Relaxed crystal structures

LiHf3S6 (P-3m1), relaxed in r2SCAN+rVV10:
{"group": "P-3m1", "cell": {"a": 3.591, "c": 18.077}, "sites": [["Li", "1a", 0, 0, 0], ["Hf", "1b", 0, 0, 0.5], ["Hf", "2c", 0, 0, 0.1759], ["S", "2d", "1/3", "2/3", 0.0884], ["S", "2d", "1/3", "2/3", 0.4194], ["S", "2d", "1/3", "2/3", 0.7452]]}

HfTeS (P3m1), relaxed in LDA:
{"group": "P3m1", "cell": {"a": 3.686, "c": 6.198}, "sites": [["Hf", "1a", 0, 0, 0], ["Te", "1b", "1/3", "2/3", 0.3061], ["S", "1c", "2/3", "1/3", 0.788]]}

LiTiS2 (R-3m), relaxed in r2SCAN+rVV10:
{"group": "R-3m", "cell": {"a": 3.497, "c": 18.139}, "sites": [["Li", "3a", 0, 0, 0], ["Ti", "3b", 0, 0, 0.5], ["S", "6c", 0, 0, 0.2457]]}

LiTiS2 (R3m), relaxed in LDA:
{"group": "R3m", "cell": {"a": 3.348, "c": 18.801}, "sites": [["Li", "3a", 0, 0, 0], ["Ti", "3a", 0, 0, 0.1668], ["S", "3a", 0, 0, 0.5777], ["S", "3a", 0, 0, 0.756]]}
